Relaxed structures: amorphous Hf72Mg23Y5 oxide

A learned potential made each cell by melting and quenching, and DFT then relaxed it at 0 K.

A cell of the glass, with its volume free (Hf26Mg8O63Y2), relaxed in r2SCAN+rVV10:
99
Lattice="10.5902 0 0 0 10.5902 0 0 0 10.5902" pbc="T T T"
Mg 3.106 0.236 0.099
Hf 3.888 6.91 0.1
O 0.144 8.636 0.125
Hf 7.59 1.656 0.263
O 1.967 6.245 0.414
O 9.576 6.275 0.542
O 1.253 0.516 0.591
Mg 8.79 8.539 0.842
O 8.813 0.041 0.873
O 4.379 4.996 0.858
O 7.473 5.064 0.999
O 5.985 2.851 1.091
Mg 10.495 1.837 1.217
O 0.344 3.802 1.156
Hf 2.261 4.292 1.156
O 6.8 8.677 1.198
O 3.328 2.569 1.383
O 8.671 2.554 1.752
O 4.149 7.709 1.921
Mg 0.652 9.714 1.852
O 3.888 10.539 2.047
O 6.497 0.616 2.096
Hf 9.177 4.549 2.113
Hf 5.928 4.876 2.287
Hf 4.782 1.771 2.508
Hf 5.444 9.227 2.523
O 9.467 8.919 2.746
Hf 8.29 0.023 2.996
O 10.555 0.751 2.975
O 2.533 5.093 3.016
O 1.613 8.599 3.252
O 9.223 6.24 3.446
O 4.933 3.59 3.495
O 7.55 4.342 3.453
O 5.821 6.399 3.583
O 10.442 3.744 3.81
Y 3.349 7.063 3.98
Hf 10.509 7.674 3.975
O 6.9 9.46 4.013
Mg 2.882 10.178 4.012
O 4.407 9.013 4.257
O 4.384 1.285 4.451
Hf 10.387 1.838 4.581
Hf 1.642 4.28 4.635
O 8.521 1.075 4.67
Hf 7.538 5.923 4.77
O 1.879 2.247 4.934
O 1.187 6.332 4.979
Hf 4.779 3.103 5.463
O 9.838 7.917 5.808
Hf 5.733 9.058 5.847
O 2.168 9.597 5.841
O 3.377 4.632 5.875
O 6.107 4.804 5.899
O 7.008 7.504 5.992
O 4.058 7.475 6.13
O 0.209 0.662 6.151
O 8.795 5.193 6.232
O 6.305 2.351 6.541
O 0.806 4.225 6.506
Mg 8.627 0.622 6.634
Hf 2.233 0.875 6.779
Hf 10.587 6.091 6.834
Mg 0.393 9.283 6.75
O 6.84 10.38 6.885
O 3.711 2.287 7.053
O 8.988 2.566 7.106
O 4.232 10.302 7.116
Hf 7.412 3.891 7.414
Hf 5.105 6.165 7.362
Mg 8.334 8.188 7.508
Hf 2.568 3.993 7.844
O 1.209 7.648 7.812
Hf 3.151 8.568 7.775
O 9.399 9.803 7.79
O 5.513 8.216 7.934
Hf 5.574 1.057 7.968
O 1.383 2.264 8.127
O 6.911 5.772 8.109
O 4.674 4.331 8.263
O 1.836 10.165 8.347
O 9.469 6.745 8.408
Hf 10.212 3.225 8.52
O 3.471 6.608 8.589
O 0.769 5.04 8.682
O 6.586 2.699 9.114
O 8.651 4.328 9.094
Y 10.517 10.476 9.517
O 6.602 0.195 9.615
O 4.251 1.408 9.58
O 7.961 8.167 9.566
O 2.746 3.816 9.813
Hf 7.859 6.081 9.85
Hf 0.431 6.853 9.819
Hf 6.124 8.842 9.811
O 9.537 1.885 9.855
O 3.892 8.923 9.937
Hf 4.723 3.276 10.092
O 5.834 6.776 10.218

A cell of the glass, with its volume free (Hf26Mg8O63Y2), relaxed in r2SCAN+rVV10:
99
Lattice="10.8559 0 0 0 10.8559 0 0 0 10.8559" pbc="T T T"
Hf 6.305 1.737 0.115
O 8.197 1.132 0.406
Hf 7.771 8.072 0.405
O 10.632 1.995 0.482
Hf 1.691 1.566 0.582
O 8.99 9.553 0.624
Hf 5.855 4.918 0.73
O 0.668 7.218 0.688
O 3.116 8.084 0.694
O 7.549 3.51 0.82
O 2.408 3.74 0.841
Hf 2.647 6.145 0.833
Y 4.721 9.645 0.831
O 10.104 4.837 1.124
O 0.723 10.593 1.091
O 5.118 0.925 1.494
Hf 9.532 0.309 1.733
O 8.885 7.17 1.799
O 4.209 5.379 1.996
O 6.474 8.422 1.97
O 2.345 1.808 2.503
O 6.822 5.227 2.471
Hf 10.555 6.363 2.477
Hf 8.665 3.777 2.605
Hf 2.891 3.921 2.842
O 1.761 5.782 2.756
O 7.842 0.128 2.907
O 9.807 2.195 3.015
O 4.468 9.848 3.032
O 4.666 3.075 3.176
Hf 4.243 1.047 3.31
Mg 7.672 6.741 3.281
O 10.617 10.473 3.505
Hf 6.512 9.634 3.649
O 9.326 5.354 3.718
O 7.371 3.224 4.051
O 0.352 7.596 4.056
Hf 5.786 4.567 4.186
Y 0.872 1.449 4.341
O 8.082 8.324 4.273
O 5.71 0.577 4.62
Mg 7.627 1.342 4.603
O 3.835 5.487 4.551
Hf 2.28 6.97 4.639
O 2.138 3.37 4.706
Hf 9.864 9.148 4.715
O 2.923 0.55 4.764
O 6.899 5.988 4.988
O 5.631 8.845 5.297
O 8.573 10.572 5.384
O 2.766 8.575 5.657
Hf 4.142 10.149 5.825
O 5.152 3.599 5.888
Mg 8.645 5.295 5.859
Mg 6.966 7.649 6.006
O 10.138 4.186 6.211
Hf 3.236 4.285 6.199
O 1.896 5.936 6.171
O 0.01 1.44 6.332
O 7.764 1.771 6.601
O 10.665 9.369 6.574
O 8.741 7.128 6.857
Hf 9.213 0.456 7.121
Hf 6.453 2.98 7.439
O 7.408 4.643 7.407
O 2.733 10.742 7.369
O 5.228 10.723 7.421
Hf 0.05 3.144 7.518
Mg 1.729 9.139 7.453
O 1.961 3.767 7.733
O 6.224 7.539 7.801
O 3.954 5.354 7.982
Mg 2.066 6.251 8.09
Hf 9.781 8.282 8.127
O 4.479 2.593 8.231
O 8.395 9.826 8.28
O 0.262 6.787 8.377
Mg 7.627 6.213 8.481
O 9.808 1.709 8.645
O 3.061 7.963 8.583
Mg 6.449 9.749 8.586
Hf 3.817 0.708 8.764
Hf 4.786 7.114 9.043
O 0.521 9.317 9.118
O 10.006 4.219 9.183
O 7.222 2.51 9.254
Hf 3.339 3.891 9.514
O 2.403 2.071 9.642
O 8.997 7.174 9.744
O 5.523 0.248 9.893
O 1.777 5.411 9.928
Hf 10.608 5.868 10.12
Hf 9.077 2.691 10.21
O 5.921 8.566 10.159
O 6.744 6.117 10.306
O 4.214 5.708 10.441
O 2.89 10.625 10.546
O 4.984 3.299 10.737
Hf 1.436 9.158 10.82

A cell of the glass, with its volume free (Hf26Mg9O64Y2), relaxed in r2SCAN+rVV10:
101
Lattice="10.7486 0 0 0 10.7486 0 0 0 10.7486" pbc="T T T"
O 6.247 5.8 0.156
O 3.382 9.699 0.218
Hf 0.219 1.091 0.312
O 8.766 8.747 0.367
Hf 3.748 1.039 0.539
O 4.663 2.898 0.558
O 1.244 7.105 0.76
Hf 4.548 4.988 0.945
Hf 7.945 6.906 0.896
Mg 10.328 4.296 0.963
O 7.324 2.878 1.168
O 3.883 6.916 1.33
O 9.315 0.685 1.425
O 0.566 2.666 1.482
O 0.765 10.122 1.495
Hf 4.752 8.72 1.588
O 5.305 0.271 1.706
O 8.697 5.158 1.694
Hf 7.326 0.891 1.774
O 6.406 7.597 1.979
Hf 9.572 9.461 2.124
O 2.761 1.228 2.369
O 0.649 4.985 2.436
O 3.134 4.619 2.459
Hf 2.058 6.524 2.53
O 8.987 7.614 2.646
O 5.692 4.815 2.687
O 2.635 8.67 2.931
O 7.763 9.935 2.898
Hf 7.449 3.961 2.962
Hf 1.711 3.276 3.092
Mg 9.757 5.904 3.349
Hf 1.581 10.543 3.421
O 6.869 1.947 3.54
O 5.199 9.202 3.547
Y 4.623 0.955 3.791
Hf 7.08 8.036 3.833
O 10.588 9.729 3.932
O 0.782 1.657 4.136
O 9.211 3.908 4.12
O 3.49 6.46 4.098
O 0.684 6.845 4.103
O 7.774 6.126 4.198
O 3.543 2.917 4.351
Hf 4.513 4.672 4.431
Hf 3.69 8.373 4.736
O 3.047 10.384 4.814
O 1.149 4.22 5.023
O 6.474 3.934 5.089
Hf 10.295 2.725 5.352
O 5.503 7.611 5.43
O 8.914 1.18 5.45
O 7.778 8.911 5.493
O 5.522 0.92 5.71
Hf 7.159 2.139 5.835
Mg 8.072 5.097 5.806
Y 9.668 9.897 5.89
Hf 0.934 6.317 5.989
O 4.052 4.88 6.313
O 2.536 7.714 6.343
Mg 2.44 3.702 6.525
O 10.585 7.947 6.548
O 8.667 3.372 6.673
O 0.68 10.597 6.911
Hf 6.626 8.196 6.987
O 10.042 5.491 7.079
O 0.539 2.755 7.166
O 7.549 6.356 7.236
Hf 4.687 0.863 7.541
Mg 3.649 6.382 7.472
O 3.125 2.234 7.648
O 1.893 5.415 7.709
Mg 1.493 8.898 7.7
O 6.53 1.882 7.787
O 5.592 9.738 7.789
O 8.298 8.912 8.091
O 3.088 10.321 8.124
Hf 9.448 7.228 8.161
Hf 1.382 1.081 8.253
O 5.311 7.138 8.345
Hf 9.795 3.698 8.404
Hf 6.619 5.531 8.957
O 5.298 4.05 9.051
O 0.333 7.737 9.117
O 2.827 7.652 9.071
O 7.929 3.849 9.221
Hf 4.318 8.941 9.212
O 10.293 1.988 9.377
Mg 3.514 3.235 9.412
O 4.832 1.147 9.549
O 0.775 10.431 9.632
Hf 1.536 6.099 9.707
O 8.348 6.485 9.697
O 10.698 4.823 9.847
Mg 7.576 9.65 9.83
Hf 6.513 2.478 9.892
O 2.197 1.784 10.196
O 2.991 4.889 10.34
O 7.291 0.71 10.454
O 5.831 8.863 10.539
Mg 1.411 8.924 10.72

A cell of the glass, with its volume free (Hf26Mg8O63Y2), relaxed in r2SCAN+rVV10:
99
Lattice="10.5728 0 0 0 10.5728 0 0 0 10.5728" pbc="T T T"
Hf 7.264 7.149 0.002
O 0.363 6.856 0.363
O 8.891 3.511 0.604
O 0.841 4.172 0.566
O 7.266 1.133 0.671
O 7.789 8.92 0.753
O 5.447 6.51 0.854
Hf 0.366 2.13 1.036
O 1.023 0.241 1.215
O 5.056 9.294 1.172
Hf 5.316 0.678 1.356
Hf 4.662 4.605 1.354
Mg 9.921 5.372 1.4
O 4.075 2.478 1.509
O 3.025 6.174 1.609
O 8.196 6.396 1.616
Y 0.78 8.646 1.621
Hf 7.793 2.654 2.072
Hf 4.396 7.72 2.209
O 6.417 4.209 2.272
O 9.447 1.618 2.696
O 2.701 8.895 2.688
O 1.311 2.569 2.813
Mg 7.903 8.431 2.8
O 6.245 1.71 2.926
O 0.537 6.425 3.144
O 8.964 4.135 3.152
O 3.711 4.327 3.241
O 9.896 8.917 3.161
O 4.123 0.546 3.293
O 6.066 7.32 3.295
Hf 7.425 5.629 3.388
Hf 3.186 2.376 3.457
O 7.396 10.077 3.835
Mg 9.26 0.002 3.932
Hf 2.196 5.628 3.869
Hf 10.321 2.917 4.211
O 3.577 7.048 4.169
O 8.517 6.988 4.225
Hf 2.998 9.668 4.462
Hf 5.974 0.562 4.578
Hf 10.295 7.532 4.814
O 4.922 9.285 4.798
O 1.444 3.947 4.894
O 6.232 5.382 5.002
O 2.225 0.95 5.101
O 1.229 9.019 5.233
O 4.21 2.546 5.267
O 9.902 1.263 5.375
O 6.935 2.415 5.491
Hf 5.067 7.228 5.539
O 9.523 3.901 5.717
O 1.394 6.371 5.693
O 9.267 9.164 5.752
Hf 5.632 3.818 6.051
O 6.838 7.693 6.445
O 6.416 0.169 6.533
O 9.586 6.469 6.619
Hf 0.259 10.246 6.573
Mg 8.575 2.391 6.71
O 4.418 5.496 6.73
Hf 2.877 1.954 6.816
Hf 0.418 4.817 6.782
O 3.847 8.157 6.876
Hf 7.748 9.391 7.105
Mg 2.144 7.314 7.385
O 3.861 0.399 7.575
O 1.776 3.501 7.562
O 6.816 4.584 7.635
Hf 7.855 6.343 7.566
O 1.204 0.991 7.767
O 4.605 2.965 7.836
O 9.169 0.027 7.9
O 0.9 8.89 7.964
Hf 5.678 1.121 8.243
O 9.595 3.692 8.166
O 7.437 2.062 8.416
O 0.93 6.019 8.458
O 8.387 8.081 8.644
Hf 4.815 5.245 8.726
Mg 0.467 2.568 8.755
O 6.01 6.903 8.881
O 6.598 9.931 8.913
Y 4.368 8.737 8.979
O 3.37 6.687 9.118
Mg 10.323 7.627 9.113
Hf 7.935 3.732 9.435
O 8.399 5.767 9.499
Hf 1.205 10.435 9.657
O 4.76 0.988 10.028
O 9.855 1.341 10.034
Hf 8.441 10.4 9.989
O 1.769 1.889 10.07
Mg 3.539 2.469 10.146
O 2.606 9.193 10.138
O 6.027 4.163 10.169
O 3.522 4.386 10.169
Hf 1.871 5.714 10.291
O 10.18 9.315 10.255

A cell of the glass, with its volume free (Hf26Mg8O63Y2), relaxed in r2SCAN+rVV10:
99
Lattice="10.6493 0 0 0 10.6493 0 0 0 10.6493" pbc="T T T"
O 3.911 4.972 0.111
O 8.241 7.267 0.155
O 6.549 4.255 0.435
Hf 1.012 0.676 0.488
O 8.425 2.336 0.518
O 5.644 6.965 0.713
O 9.725 10.534 0.945
O 9.382 4.649 0.958
Mg 4.46 0.907 1.106
O 2.843 7.492 1.3
O 7.081 9.405 1.274
Hf 7.674 0.689 1.387
O 1.557 5.23 1.416
O 1.078 2.322 1.542
O 4.225 9.666 1.711
O 10.264 8.097 1.798
Hf 7.645 3.882 2.127
Hf 7.055 7.519 2.064
Hf 0.181 3.939 2.217
Y 4.066 5.629 2.188
O 1.428 10.315 2.207
Mg 1.195 7.026 2.342
O 6.561 2.097 2.414
O 3.772 1.775 2.671
O 8.086 5.933 2.846
Hf 10.254 9.864 2.939
O 8.443 0.22 3.231
O 5.941 4.478 3.155
Mg 1.963 1.404 3.309
O 9.201 3.132 3.273
O 5.383 7.144 3.272
Hf 3.88 8.592 3.32
O 0.157 5.686 3.473
Hf 4.977 2.781 3.841
O 2.616 6.874 3.796
O 7.962 8.375 3.791
O 3.454 4.339 3.861
O 1.07 3.225 4.02
O 0.336 0.61 4.313
Hf 9.338 6.858 4.284
O 10.585 8.5 4.415
O 5.394 9.468 4.506
O 2.907 9.948 4.469
Hf 1.803 5.096 4.734
O 6.101 1.274 4.791
Mg 5.985 5.67 4.788
Hf 7.307 10.103 4.758
Hf 10.062 2.262 5.094
O 3.719 2.066 5.509
O 7.819 6.083 5.624
Hf 4.328 0.162 5.719
O 8.459 0.83 5.81
O 5.646 3.752 5.8
O 8.384 3.345 5.901
O 10.428 6.225 5.945
Y 1.252 9.62 5.887
O 5.328 7.049 6.172
O 0.258 3.787 6.295
O 2.913 5.1 6.388
Hf 6.853 2.136 6.526
O 7.974 9.131 6.501
O 1.991 7.64 6.691
O 0.091 1.241 6.862
Hf 9.182 4.902 6.851
O 5.912 0.229 7.032
Hf 4.008 3.497 7.136
Hf 7.164 7.423 7.076
O 3.086 10.257 7.176
Hf 3.666 6.811 7.296
Mg 0.244 7.332 7.637
O 10.605 9.284 7.666
Hf 9.117 10.621 7.653
O 2.642 2.295 7.979
O 8.886 6.685 7.988
Hf 0.726 2.948 8.141
O 8.082 1.714 8.239
O 5.549 2.536 8.22
O 4.543 5.154 8.206
Mg 2.043 0.453 8.525
O 9.772 4.137 8.661
O 6.191 7.309 8.75
Mg 5.164 0.535 8.84
O 7.354 4.746 8.833
O 1.677 4.596 8.866
O 3.176 7.325 9.248
O 8.445 9.609 9.339
O 0.395 1.357 9.35
Hf 7.151 2.767 9.687
O 4.931 9.476 9.656
Hf 5.629 5.633 9.843
O 0.143 6.822 9.77
Hf 9.057 5.639 9.903
Mg 6.681 8.714 10.066
Hf 2.161 5.828 10.235
O 1.192 9.362 10.195
O 2.975 0.523 10.38
Hf 9.911 8.668 10.501
O 6.093 1.198 10.556
Hf 3.297 8.994 10.614

A cell of the glass, with its volume free (Hf26Mg9O64Y2), relaxed in r2SCAN+rVV10:
101
Lattice="10.8054 0 0 0 10.8054 0 0 0 10.8054" pbc="T T T"
O 0.321 4.208 0.233
O 3.313 1.765 0.374
Hf 8.461 10.63 0.358
Hf 8.664 6.678 0.504
O 10.118 9.516 0.627
Hf 6.119 8.582 0.671
Mg 3.724 10.592 0.723
Hf 1.594 5.788 0.847
O 8.442 4.592 0.869
O 8.495 1.662 1.144
O 6.792 6.676 1.374
Y 0.789 0.24 1.548
O 6.069 3.005 1.486
Hf 4.005 3.5 1.478
Hf 9.976 3.186 1.627
O 7.649 9.513 1.84
O 2.408 4.527 2.3
O 4.936 5.187 2.319
O 9.418 6.959 2.38
O 1.294 7.191 2.39
O 5.162 8.612 2.365
Hf 6.932 4.661 2.461
O 2.793 10.341 2.485
O 0.494 2.093 2.714
Mg 9.315 8.885 2.695
O 0.021 4.573 2.926
Mg 6.989 1.786 2.966
O 5.556 0.417 3.129
O 3.337 2.397 3.154
O 8.565 3.409 3.175
O 0.117 9.776 3.195
Hf 5.109 6.934 3.477
Hf 1.819 8.887 3.647
Mg 6.577 9.584 3.555
Hf 10.751 6.308 3.839
Hf 1.634 3.421 3.862
Hf 3.809 0.651 3.957
O 6.225 3.322 4.055
O 6.891 5.912 4.069
O 3.363 7.67 4.077
O 8.372 0.985 4.306
O 8.356 8.982 4.387
O 5.891 8.247 4.881
Hf 8.997 2.75 5.134
O 1.588 5.177 5.074
O 4.407 5.646 5.061
O 2.344 10.294 5.072
O 1.071 7.669 5.214
O 9.465 6.431 5.295
O 0.12 3.192 5.436
Mg 7.661 7.319 5.354
Hf 6.067 4.591 5.557
Hf 8.778 10.37 5.735
O 4.652 0.47 5.77
O 2.679 2.66 5.754
Hf 2.876 6.663 5.798
Mg 5.165 9.334 6.293
O 7.786 3.688 6.354
O 10.58 9.683 6.403
O 7.011 10.382 6.578
O 9.232 1.408 6.721
O 6.655 6.134 6.775
O 3.404 8.391 6.904
Hf 1.466 3.959 6.957
Y 10.35 7.499 7.009
Hf 1.694 9.968 7.017
Hf 4.13 1.844 7.108
O 5.088 3.704 7.119
O 8.305 8.167 7.274
O 2.853 5.468 7.495
O 0.142 5.484 7.721
O 3.196 0.3 8.138
O 0.753 0.563 8.148
Mg 6.917 3.244 8.063
O 5.864 1.507 8.239
O 5.639 8.857 8.242
Hf 6.995 7.153 8.381
O 1.351 8.474 8.368
O 2.905 2.953 8.45
O 0.354 3.136 8.456
Hf 6.664 10.573 8.542
Hf 9.874 1.55 8.587
Hf 4.227 4.636 8.953
Hf 3.561 8.062 9.045
O 8.593 0.056 9.133
O 4.918 6.566 9.089
O 8.626 3.099 9.231
Hf 10.063 4.738 9.328
O 8.367 5.881 9.262
Hf 1.997 1.38 9.61
O 5.92 3.94 9.636
O 7.736 8.185 10.214
Mg 0.779 8.542 10.31
O 10.607 6.589 10.536
O 2.381 7.207 10.466
O 0.068 1.517 10.601
O 4.379 9.031 10.566
O 1.952 10.337 10.58
O 6.46 10.554 10.631
O 3.237 4.633 10.722
Mg 7.285 3.112 10.759
